Relaxed surfaces of Ni3Sn4 (C2/m)

Miller indices refer to the conventional cell with roughly a = 12.1 Å, b = 4.0 Å, c = 5.2 Å, beta = 105.1°. A slab's termination, or an adsorbate's site, needn't be the most stable one. Unless it was free, the lattice is the bulk crystal's, which may come from another functional.

A (001) slab (9 Ni and 12 Sn atoms), relaxed in PBEsol:
21
Lattice="4.0338 0 0 2.0169 6.0567 0 0 0 27.6515" pbc="T T F"
Sn 2.017 1.881 7.264
Ni 4.034 3.477 7.384
Sn 2.017 5.08 7.768
Ni 4.034 1.339 8.798
Sn 4.034 3.692 9.833
Sn 2.017 0.893 10.328
Ni 2.017 5.279 10.486
Ni 4.034 4.888 12.153
Sn 2.017 3.172 12.259
Sn 4.034 0.399 12.87
Ni 4.034 2.733 13.826
Sn 4.034 5.066 14.781
Sn 2.017 2.293 15.393
Ni 4.034 0.578 15.499
Ni 2.017 0.187 17.165
Sn 2.017 4.572 17.324
Sn 4.034 1.773 17.819
Ni 4.034 4.126 18.853
Sn 2.017 0.385 19.884
Ni 4.034 1.988 20.267
Sn 2.017 3.584 20.387

A (20-1) slab (12 Ni and 16 Sn atoms), relaxed in PBEsol with the first 14 atoms held:
28
Lattice="4.0338 0 0 2.0169 6.8584 0 0 0 30.6257" pbc="T T F"
Sn 2.017 0.519 11.559
Sn 2.017 5.049 11.836
Sn 4.034 2.874 13.165
Ni 4.034 5.583 13.485
Ni 2.017 1.426 13.907
Ni 2.017 4.127 14.329
Sn 2.017 6.836 14.648
Sn 4.034 4.661 15.978
Sn 2.017 2.333 16.255
Sn 4.034 0.158 17.584
Ni 4.034 2.867 17.904
Ni 4.034 5.568 18.326
Ni 2.017 1.411 18.748
Sn 2.017 4.12 19.067
Sn 2.017 3.248 7.116
Sn 4.034 0.801 7.296
Sn 4.034 5.624 8.67
Ni 2.017 1.405 9.066
Ni 2.017 4.193 9.477
Ni 2.017 6.832 9.954
Sn 4.034 2.669 10.056
Sn 4.034 2.006 20.403
Sn 4.034 6.455 20.623
Ni 4.034 0.203 22.257
Sn 2.017 4.307 22.546
Ni 4.034 2.79 22.764
Ni 4.034 5.626 22.943
Sn 2.017 1.276 23.444

A (10-1) slab (15 Ni and 20 Sn atoms), relaxed in PBEsol with the first 14 atoms held:
35
Lattice="4.0338 0 0 0 11.8549 0 0 0 26.4469" pbc="T T F"
Sn 2.017 7.207 10.922
Ni 0 1.79 11.022
Ni 0 10.982 11.638
Ni 0 8.318 12.253
Sn 2.017 2.901 12.353
Sn 2.017 9.914 12.865
Sn 0 5.685 12.966
Sn 0 0.843 13.478
Ni 2.017 7.281 13.579
Ni 2.017 4.617 14.194
Ni 2.017 1.954 14.809
Sn 0 8.392 14.91
Sn 0 3.55 15.422
Sn 2.017 11.176 15.523
Sn 2.017 3.764 7.222
Ni 0 9.075 7.393
Sn 2.017 10.592 7.567
Sn 0 6.562 7.81
Sn 0 1.667 8.284
Ni 2.017 8.081 8.534
Ni 2.017 5.506 9.066
Ni 2.017 2.836 9.736
Sn 0 9.306 9.835
Sn 0 4.372 10.2
Sn 2.017 0.189 10.293
Sn 2.017 6.443 15.946
Ni 0 0.839 16.085
Ni 0 10.111 16.747
Ni 2.017 4.144 16.935
Ni 0 7.561 17.321
Sn 2.017 1.767 17.576
Sn 2.017 9.047 18.043
Sn 0 5.054 18.295
Ni 2.017 6.509 18.399
Sn 0 11.728 18.705

A (510) slab (18 Ni and 24 Sn atoms), relaxed in PBEsol:
42
Lattice="5.1869 0 0 -1.5954 11.6549 0 0 0 24.9711" pbc="T T F"
Sn 1.965 5.814 7.086
Sn -0.414 3.479 7.15
Ni 0.908 8.186 7.514
Ni 3.687 1.222 7.626
Sn 0.769 10.74 7.568
Ni -0.599 5.998 7.657
Sn 3.54 8.369 7.677
Sn 1.987 2.241 9.05
Sn 3.486 11.478 9.155
Ni 0.906 4.625 9.298
Ni 2.028 9.353 9.481
Ni 4.627 2.509 9.645
Sn 3.479 4.885 9.728
Sn 0.616 7.174 9.805
Sn 3.384 8.03 11.226
Sn 0.468 10.356 11.158
Ni 0.918 1.127 11.289
Ni 1.996 5.853 11.515
Ni 3.059 10.618 11.633
Sn 3.497 1.378 11.69
Sn 0.596 3.703 11.743
Sn 3.396 4.523 13.228
Sn 0.495 6.848 13.282
Ni -0.663 9.263 13.338
Ni 1.996 2.373 13.456
Sn 0.608 0.196 13.745
Ni 3.074 7.099 13.682
Sn 1.929 9.525 13.813
Sn 3.376 1.053 15.166
Sn 0.513 3.341 15.244
Ni -0.635 5.717 15.327
Ni 0.369 10.528 15.49
Ni 3.086 3.601 15.673
Sn -1.089 8.403 15.816
Sn 2.005 5.986 15.921
Ni 4.591 2.228 17.314
Ni 0.305 7.004 17.345
Sn -1.143 11.512 17.294
Sn 1.627 9.141 17.403
Ni 3.084 0.04 17.457
Sn 4.406 4.747 17.821
Sn 2.028 2.412 17.885

A (11-1) slab (12 Ni and 16 Sn atoms), relaxed in PBEsol:
28
Lattice="6.3837 0 0 2.5708 6.047 0 0 0 26.0608" pbc="T T F"
Sn 3.536 2.591 7.247
Sn 3.904 5.777 7.415
Ni 5.595 3.888 8.069
Ni 1.333 2.135 8.322
Ni 3.369 0.369 8.774
Sn 7.876 4.629 8.966
Sn 5.508 1.726 9.415
Sn 4.727 4.678 10.33
Sn 2.387 1.88 10.61
Ni 4.378 0.001 11.108
Ni 2.511 4.311 11.432
Ni 4.607 2.512 11.834
Sn 6.61 0.711 12.281
Sn 6.708 3.923 12.587
Sn 3.477 0.775 13.473
Sn 3.575 3.987 13.78
Ni 5.578 2.186 14.227
Ni 1.291 0.387 14.629
Ni 5.807 4.697 14.953
Sn 1.414 2.819 15.451
Sn 5.458 0.02 15.731
Sn 4.677 2.973 16.646
Sn 2.309 0.069 17.094
Ni 6.817 4.329 17.286
Ni 2.469 2.563 17.739
Ni 4.59 0.81 17.992
Sn 2.468 4.969 18.645
Sn 6.649 2.108 18.813

A (112) slab (18 Ni and 24 Sn atoms), relaxed in PBEsol:
42
Lattice="6.3837 0 0 -1.2526 9.509 0 0 0 25.1795" pbc="T T F"
Sn -0.508 7.811 7.19
Sn 2.583 8.683 7.212
Ni 0.841 2.944 7.611
Ni 3.804 6.524 7.697
Sn 5.032 4.262 7.773
Sn 1.541 5.438 7.859
Ni 1.804 0.508 7.991
Sn 5.98 1.275 9.008
Sn 2.853 2.612 9.109
Ni -0.515 6.202 9.393
Ni 3.802 0.233 9.601
Ni 0.542 3.858 9.852
Sn 3.635 7.444 10.024
Sn 0.343 8.596 10.073
Sn 4.757 4.615 11.107
Sn 1.464 5.841 11.205
Ni 4.588 9.462 11.366
Ni 2.554 3.5 11.544
Sn 0.339 2.342 11.925
Ni -0.794 7.064 11.87
Sn 3.608 1.192 11.964
Sn 0.195 9.08 13.216
Ni 4.596 3.209 13.31
Sn 3.463 7.93 13.254
Ni 1.248 6.773 13.636
Ni 5.598 0.81 13.814
Sn 2.338 4.431 13.975
Sn 5.429 5.657 14.072
Sn 3.459 1.676 15.107
Sn 0.167 2.828 15.155
Ni 3.261 6.415 15.327
Ni 1.253 0.53 15.579
Ni 4.317 4.071 15.787
Sn 0.95 7.661 16.071
Sn 4.206 8.998 16.171
Ni 3.251 0.255 17.188
Sn 2.262 4.834 17.321
Sn 5.154 6.01 17.407
Ni -0.001 3.749 17.482
Ni 2.961 7.328 17.569
Sn 1.219 1.59 17.968
Sn 4.311 2.461 17.989

A (201) slab (24 Ni and 32 Sn atoms), relaxed in PBEsol:
56
Lattice="8.0676 0 0 2.0169 8.952 0 0 0 28.1111" pbc="T T F"
Sn 2.026 4.113 7.206
Sn 1.994 7.261 7.517
Sn 1.984 1.345 8.269
Sn 6.078 1.45 8.306
Ni 4.016 2.971 8.448
Ni 8.086 3.024 8.45
Ni 3.924 7.892 9.015
Ni 8.165 7.951 9.018
Sn 4.13 5.411 9.316
Sn 7.959 5.449 9.313
Ni 6.046 3.689 9.812
Ni 2.028 3.718 9.86
Sn 6.044 8.303 10.342
Sn 2.017 8.392 10.56
Sn 4.037 2.328 10.895
Sn 8.067 2.38 10.895
Ni 4.054 7.016 11.552
Ni 8.044 7.014 11.559
Sn 2.015 5.346 11.77
Sn 6.047 5.309 11.82
Ni 2.018 2.866 12.412
Ni 6.049 2.862 12.434
Sn 6.011 0.391 12.849
Sn 2.054 0.384 12.876
Ni 2.017 7.631 13.124
Ni 6.048 7.627 13.103
Sn 4.028 3.336 13.961
Sn 8.075 3.335 13.964
Sn 4.027 6.269 14.148
Sn 8.074 6.268 14.15
Ni 2.017 1.974 14.987
Ni 6.053 1.977 15.008
Sn 8.031 0.268 15.235
Sn 4.074 0.262 15.262
Ni 2.016 6.739 15.699
Ni 6.053 6.742 15.677
Sn 2.019 4.258 16.341
Sn 6.054 4.296 16.291
Ni 4.058 2.591 16.552
Ni 8.047 2.589 16.559
Sn 4.035 7.224 17.216
Sn 8.064 7.277 17.216
Sn 2.017 1.212 17.551
Sn 6.057 1.301 17.769
Ni 2.006 5.886 18.251
Ni 6.055 5.915 18.299
Sn 4.142 4.155 18.799
Sn 7.971 4.193 18.795
Ni 3.936 1.653 19.093
Ni 8.178 1.713 19.097
Ni 4.016 6.58 19.662
Ni 8.085 6.633 19.663
Sn 6.024 8.155 19.805
Sn 2.05 8.259 19.843
Sn 2.04 2.344 20.594
Sn 2.008 5.492 20.905
